Relaxed surfaces of PbZrO4 (I41/a)

Miller indices refer to the conventional cell with roughly a = 5.2 Å, c = 10.7 Å. A slab's termination, or an adsorbate's site, needn't be the most stable one. Unless it was free, the lattice is the bulk crystal's, which may come from another functional.

A (114) slab (40 O, 10 Pb and 10 Zr atoms), relaxed in r2SCAN:
60
Lattice="7.3664 0 0 3.6832 9.1227 0 0 0 26.6624" pbc="T T F"
O 4.236 7.555 7.497
O 8.109 7.406 7.564
O 5.938 0.897 7.93
Pb 6.183 7.891 8.149
O 2.498 0.926 8.411
Zr 9.85 8.073 8.422
Pb 4.547 1.707 9.282
O 4.575 4.075 9.535
Zr 0.987 1.742 9.805
O 8.303 3.957 9.791
O 4.046 8.937 9.818
O 6.121 6.64 9.907
O 8.416 8.757 9.967
O 6.398 2.45 10.192
O 10.005 6.731 10.223
Pb 2.81 4.662 10.536
O 2.91 2.165 10.592
Zr 6.389 4.596 10.607
Pb 4.61 7.665 11.413
O 7.915 5.777 11.848
Zr 8.326 7.875 11.754
O 0.926 1.486 11.875
O 4.81 5.644 11.936
O 6.36 8.592 12.184
O 4.67 0.878 12.336
O 6.274 3.763 12.516
O 2.903 3.867 12.507
O 10.247 8.182 12.601
Zr 2.829 1.735 12.805
Pb 6.482 1.701 12.942
Pb 8.251 4.849 13.72
Zr 4.537 4.814 13.858
O 8.459 2.786 14.147
O 8.169 7.49 14.062
O 4.464 2.682 14.155
O 2.696 5.671 14.326
O 4.69 7.08 14.479
O 2.557 0.906 14.726
O 6.818 0.772 14.815
O 6.44 5.063 14.788
Zr 10.09 7.798 14.908
Pb 6.439 8.007 15.25
Pb 4.556 1.887 16.126
Zr 0.977 1.953 16.056
O 4.457 4.385 16.07
O 8.411 8.941 16.439
O 8.335 4.1 16.471
O 10 6.915 16.696
O 7.004 6.735 16.844
O 4.929 9.032 16.756
O 6.429 2.592 16.871
Zr 6.379 4.807 16.858
O 2.792 2.474 17.127
Pb 2.819 4.842 17.381
Zr 8.566 7.599 18.24
O 4.869 5.624 18.251
Pb 4.867 7.781 18.513
O 8.795 5.653 18.732
O 10.307 8.267 19.099
O 6.814 8.117 19.165

A (112) slab (32 O, 8 Pb and 8 Zr atoms), relaxed in r2SCAN with the first 20 atoms held:
48
Lattice="6.5212 0 0 0 7.3664 0 0 0 27.1172" pbc="T T F"
Pb 3.991 0.921 11.471
Zr 0.73 2.762 11.471
Zr 3.991 4.604 11.471
Pb 0.73 6.446 11.471
O 1.685 4.629 11.857
O 1.436 0.896 12.221
O 5.367 2.983 12.443
O 5.395 6.225 12.402
O 3.795 0.7 13.538
O 3.767 4.825 13.579
O 1.205 2.787 13.76
O 0.956 6.421 14.124
Zr 1.911 0.921 14.51
Pb 5.171 2.762 14.51
Pb 1.911 4.604 14.51
Zr 5.171 6.446 14.51
O 6.126 0.945 14.896
O 5.877 4.579 15.261
O 3.315 2.541 15.441
O 3.287 6.667 15.482
O 1.647 5.152 7.516
O 5.514 2.672 7.576
Pb 2.816 2.803 7.937
O 5.126 6.312 7.969
Pb 6.305 4.51 8.369
Zr 5.904 0.942 8.643
Zr 2.987 6.243 8.692
O 3.829 0.874 8.892
O 0.949 2.571 9.326
O 3.549 4.435 9.311
O 1.017 6.974 9.326
O 5.95 4.533 10.462
O 5.854 1.154 10.638
O 3.239 6.448 10.787
O 3.002 2.733 11.285
O 1.668 1.214 16.632
O 1.727 4.362 16.57
O 5.615 6.47 16.732
O 5.429 2.725 17.164
Zr 6.298 4.608 17.393
Zr 3.131 2.672 17.461
Pb 2.974 6.406 17.591
Pb 6.351 0.811 17.752
O 4.078 4.607 18
O 3.887 0.874 18.233
O 1.022 6.211 18.411
O 1.267 3.171 18.621
O 0.791 2.032 19.299

A (213) slab (48 O, 12 Pb and 12 Zr atoms), relaxed in r2SCAN with the first 28 atoms held:
72
Lattice="6.5212 0 0 2.0803 11.46 0 0 0 26.2717" pbc="T T F"
Pb 6.971 10.572 10.938
O 5.087 6.976 10.957
Pb 1.63 0.888 11.426
O 3.514 4.484 11.407
O 0.675 2.742 11.536
O 5.115 10.112 11.777
Zr 4.891 2.663 11.915
O 5.596 0.665 12.143
O 7.446 6.438 12.175
Zr 1.63 4.439 12.403
O 3.487 8.45 12.541
O 5.846 4.361 12.782
O 3.007 2.619 12.91
Pb 4.891 6.215 12.892
O 1.434 0.126 13.361
Pb 1.63 7.99 13.38
O 7.197 9.845 13.49
O 3.035 5.755 13.731
Zr 4.891 9.766 13.868
O 5.366 2.08 14.128
O 5.596 7.768 14.097
Zr 6.071 0.082 14.357
O 1.406 4.093 14.495
O 3.766 0.003 14.735
Pb 2.811 1.857 14.845
O 3.007 9.721 14.864
Pb 6.071 3.633 15.334
O 1.434 7.229 15.315
Pb 5.405 9.588 7.353
O 2.672 0.352 7.529
O 5.795 1.856 7.627
O 5.53 5.28 8.116
O 3.278 9.557 8.116
O 2.81 3.521 8.223
O 6.157 6.512 8.236
Zr 0.614 0.009 8.313
Zr 3.869 1.635 8.571
Pb 6.917 3.422 8.834
O 7.187 11.226 8.892
O 1.382 1.605 9.305
Pb 3.584 5.101 9.404
O 5.646 8.876 9.45
O 2.74 7.054 9.53
O 5.058 3.118 9.865
O 1.089 5.018 10.098
Zr 7.025 7.065 10.091
O 2.99 10.746 10.284
Zr 3.773 8.738 10.36
O 3.591 1.213 10.602
O 7.974 8.729 10.846
O 5.068 5.476 15.426
O 0.85 1.533 15.67
Zr 2.748 5.467 15.911
O 3.531 3.459 15.988
Zr 6.018 7.14 16.181
O 5.432 9.187 16.174
O 7.985 11.087 16.406
O 3.781 7.151 16.741
O 7.397 5.329 16.822
Pb 2.937 9.105 16.868
O 3.059 1.14 16.967
O 5.855 2.979 17.38
Pb 6.125 10.783 17.437
Zr 0.572 1.11 17.701
Zr 3.827 2.736 17.959
O 6.886 7.693 18.035
O 3.711 10.684 18.049
O 3.244 4.648 18.156
O 7.512 8.925 18.156
O 5.167 0.89 18.644
O 1.769 2.393 18.742
Pb 1.116 4.617 18.919

A (101) slab (48 O, 12 Pb and 12 Zr atoms), relaxed in r2SCAN with the first 28 atoms held:
72
Lattice="5.2088 0 0 0 11.9571 0 0 0 29.0827" pbc="T T F"
O 2.466 0.339 12.205
O 0.139 1.101 12.189
O 5.07 6.318 12.205
O 2.743 7.08 12.189
Pb 1.302 4.92 12.783
Pb 3.907 10.899 12.783
O 2.778 2.776 13.346
O 0.174 8.755 13.346
O 0.174 3.387 13.642
O 2.778 9.366 13.642
Zr 1.302 1.364 13.955
Zr 3.907 7.342 13.955
O 2.743 5.334 14.237
O 0.139 11.313 14.237
O 5.07 5.794 14.846
O 2.466 11.773 14.846
Zr 3.907 3.786 15.127
Zr 1.302 9.765 15.127
O 5.035 1.763 15.441
O 2.431 7.741 15.441
O 2.431 2.374 15.736
O 5.035 8.352 15.736
Pb 3.907 0.229 16.3
Pb 1.302 6.208 16.3
O 5.07 4.048 16.894
O 2.743 4.811 16.877
O 2.466 10.027 16.894
O 0.139 10.789 16.877
Pb 3.785 0.127 7.339
O 1.178 2.616 7.697
Pb 1.613 6.777 7.73
O 4.496 10.059 7.786
O 5.186 2.408 8.415
O 2.858 5.099 8.632
O 2.462 11.368 8.931
O 0.292 5.626 9.042
O 5.121 1.072 9.08
Zr 1.449 3.853 9.411
O 2.677 7.701 9.423
Zr 3.702 9.574 9.478
O 2.286 2.05 10.203
O 4.982 8.043 10.16
Zr 3.936 6.077 10.27
Zr 1.371 0.048 10.487
O 4.878 10.758 10.814
O 5.115 3.952 10.852
O 2.271 10.031 11.019
O 2.564 4.617 11.111
Pb 3.843 2.474 11.594
Pb 1.225 8.316 11.596
Pb 1.365 2.675 17.488
Pb 3.984 8.791 17.487
O 2.645 0.533 17.971
O 2.938 7.076 18.063
O 0.094 1.198 18.231
O 0.331 6.349 18.268
Zr 3.838 5.102 18.596
Zr 1.272 11.03 18.813
O 2.923 3.099 18.88
O 0.227 9.064 18.922
Zr 1.507 7.533 19.604
Zr 3.76 1.297 19.671
O 2.532 9.406 19.659
O 0.088 4.078 20.002
O 4.917 11.481 20.041
O 2.747 5.739 20.152
O 2.351 0.051 20.45
O 0.023 2.742 20.668
O 0.713 7.048 21.297
O 4.03 2.534 21.386
Pb 3.596 10.33 21.353
Pb 1.424 5.023 21.743
